Relaxed structures from a DFT study of Co on Zr's site in ZrO2 (P21/c)

They can include metastable forms and reference structures, such as a clean host or a free molecule. Learned potentials proposed many of the starting structures, and made any amorphous part.

A periodic cell (CoO96Zr47, charge -2, net moment 3 μB), relaxed in HSE06:
144
Lattice="-4.2917 -10.4497 -5.2508 4.2917 -10.4497 5.2508 -11.1685 5.2249 5.2802" pbc="T T T"
Zr -3.404 -10.243 -3.755
O -4.96 -9.117 -2.727
O -4.511 -11.78 -2.475
O -4.493 -6.583 -2.501
O -2.617 -14.764 -1.839
O -7.78 -9.55 -1.815
O -2.617 -9.55 -1.84
O -2.626 -4.353 -1.833
Zr -6.068 -10.674 -1.51
Zr -6.045 -5.439 -1.526
Zr -3.825 -13.282 -1.105
Zr -8.968 -8.056 -1.085
Zr -3.812 -8.071 -1.1
O -2.105 -17.378 -0.782
O -7.269 -12.165 -0.773
O -2.118 -12.155 -0.786
O -12.397 -6.945 -0.777
O -7.253 -6.936 -0.781
O -2.103 -6.95 -0.79
O -0.208 -19.612 -0.078
O -5.384 -14.396 -0.124
O -0.235 -14.402 -0.132
O -10.526 -9.184 -0.109
O -5.386 -9.179 -0.109
O -0.223 -9.179 -0.13
O -10.522 -3.961 -0.11
O -5.38 -3.952 -0.114
O -0.227 -3.971 -0.131
O -4.941 -11.718 0.144
O -10.074 -6.496 0.146
O -4.923 -6.493 0.128
O -3.052 -13.96 0.79
O -8.202 -8.73 0.81
O -3.057 -8.742 0.797
O -13.326 -3.542 0.806
O -8.201 -3.507 0.81
O -3.048 -3.519 0.807
Zr -1.321 -18.096 1.089
Zr -6.509 -12.851 1.115
Zr -1.336 -12.837 1.104
Zr -11.657 -7.614 1.118
Zr -6.491 -7.612 1.109
Zr -1.335 -7.624 1.105
Zr -11.656 -2.394 1.115
Zr -6.486 -2.389 1.11
Zr -1.335 -2.348 1.06
Zr -4.233 -15.456 1.531
Zr 0.906 -15.452 1.52
Zr -9.406 -10.228 1.549
Zr -4.255 -10.23 1.541
Zr -9.402 -5.003 1.544
Zr -4.244 -4.995 1.525
Zr 0.908 -4.988 1.515
Zr -4.246 0.229 1.533
Zr 0.948 -10.231 1.559
O -2.527 -16.566 1.84
O -2.554 -11.358 1.846
O -7.686 -6.117 1.843
O -2.537 -6.127 1.837
O -7.693 -0.89 1.843
O -7.692 -11.345 1.851
O -12.828 -6.123 1.866
O -2.55 -0.891 1.86
O -5.799 -14.331 2.511
O -0.656 -14.338 2.489
O -10.962 -9.094 2.523
O -5.817 -9.105 2.515
O -0.704 -9.111 2.496
O -10.958 -3.88 2.522
O -5.811 -3.882 2.513
O -0.652 -3.879 2.499
O -5.813 1.351 2.512
O -0.206 -6.572 2.749
O -5.347 -17.017 2.767
O -10.512 -11.761 2.785
O -5.368 -11.794 2.773
O -0.223 -11.794 2.753
O -10.502 -6.56 2.777
O -5.36 -6.571 2.756
O -10.511 -1.341 2.775
O -5.37 -1.343 2.767
O -8.613 -14.775 3.437
O -3.473 -14.774 3.43
O -8.635 -9.551 3.435
O -3.492 -9.559 3.43
O 1.627 -9.527 3.401
O -8.631 -4.329 3.434
O -3.483 -4.331 3.426
O -8.643 0.913 3.428
Zr -6.924 -15.9 3.737
Zr -1.766 -10.668 3.73
Zr -6.922 -5.453 3.743
Zr -1.765 -5.448 3.726
Zr -6.945 -0.212 3.739
Zr -12.08 -10.673 3.758
Zr -6.936 -10.682 3.756
Zr -12.078 -5.447 3.755
Zr -12.074 -0.225 3.755
Zr 0.495 -8.087 4.138
Zr -9.869 -13.327 4.177
Zr -4.674 -13.284 4.166
Zr 0.54 -13.251 4.166
Zr -9.829 -8.055 4.179
Zr -4.687 -8.061 4.168
Zr -9.829 -2.837 4.177
Zr -4.683 -2.843 4.173
Zr -9.879 2.452 4.165
O -8.129 -12.167 4.483
O -2.97 -12.162 4.474
O 2.193 -12.191 4.481
O -8.113 -6.95 4.463
O -2.968 -6.944 4.461
O -8.122 -1.708 4.473
O -6.236 -9.193 5.145
O -1.094 -9.18 5.133
O -6.25 -3.96 5.137
O -10.939 -11.713 5.404
O -5.79 -11.726 5.398
O -0.641 -11.711 5.389
O -10.954 -6.503 5.4
O -5.792 -6.493 5.374
O -0.652 -6.473 5.388
O -10.941 -1.275 5.404
O -5.792 -1.27 5.4
O -10.85 3.878 5.483
O -9.067 -8.751 6.059
O -3.912 -8.728 6.054
O 1.227 -8.719 6.063
O -9.057 -3.502 6.055
O -3.915 -3.514 6.055
O -9.044 1.695 6.059
Zr -7.365 -7.581 6.407
Zr -2.201 -7.603 6.358
Zr -7.348 -2.388 6.388
Zr -5.116 -10.214 6.803
Zr -5.149 -5.018 6.828
O -8.554 -11.36 7.113
O -8.583 -6.158 7.065
O -3.382 -6.112 7.095
O -8.556 -0.9 7.118
O -6.696 -9.109 7.779
O -6.625 -3.816 7.753
O -6.161 -6.574 7.979
Co -7.822 -5.408 8.946
